Relaxed crystal structures

PON (Cc), relaxed in r2SCAN:
{"group": "Cc", "cell": {"a": 6.554, "b": 6.572, "c": 4.618, "beta": 130.8}, "sites": [["P", "4a", 0, 0.8601, 0], ["N", "4a", 0.6921, 0.8201, 0.7515], ["O", "4a", 0.0717, 0.9391, 0.7475]]}

PON (C2), relaxed in r2SCAN:
{"group": "C2", "cell": {"a": 6.593, "b": 7.011, "c": 6.572, "beta": 89.92}, "sites": [["P", "2a", 0, 0.008, 0], ["P", "2b", 0, 0.5006, 0.5], ["P", "4c", 0.2421, 0.2542, 0.26], ["N", "4c", 0.067, 0.119, 0.1937], ["N", "4c", 0.8013, 0.3935, 0.5602], ["O", "4c", 0.8206, 0.8651, 0.0612], ["O", "4c", 0.055, 0.6399, 0.6848]]}

PON (P1), relaxed in r2SCAN:
{"group": "P1", "cell": {"a": 4.723, "b": 4.766, "c": 5.249, "alpha": 91.8, "beta": 91.88, "gamma": 119.56}, "sites": [["P", "1a", 0.4588, 0.9868, 0], ["P", "1a", -0.0267, 0.4381, 0.6683], ["P", "1a", 0.4917, 0.5197, 0.3439], ["O", "1a", 0.3632, 0.2339, 0.1275], ["O", "1a", 0.1059, 0.7385, 0.8728], ["O", "1a", 0.835, 0.5623, 0.4399], ["N", "1a", 0.7015, 0.1382, 0.7871], ["N", "1a", 0.2584, 0.3982, 0.5679], ["N", "1a", 0.5645, 0.8341, 0.2136]]}

PON (P1), relaxed in r2SCAN:
{"group": "P1", "cell": {"a": 4.79, "b": 6.562, "c": 4.757, "alpha": 89.81, "beta": 90.76, "gamma": 90.16}, "sites": [["P", "1a", 0.058, 0.125, 0], ["P", "1a", 0.9516, 0.8756, 0.4889], ["P", "1a", 0.5481, 0.3654, 0.0002], ["P", "1a", 0.4412, 0.6147, 0.4881], ["N", "1a", 0.005, 0.0721, 0.3142], ["N", "1a", 0.3582, 0.1839, 0.9025], ["N", "1a", 0.5452, 0.4314, 0.3139], ["N", "1a", 0.1302, 0.6796, 0.4461], ["O", "1a", 0.953, 0.937, 0.8149], ["O", "1a", 0.5021, 0.5668, 0.8134], ["O", "1a", 0.631, 0.8142, 0.4462], ["O", "1a", 0.8584, 0.31, 0.9107]]}
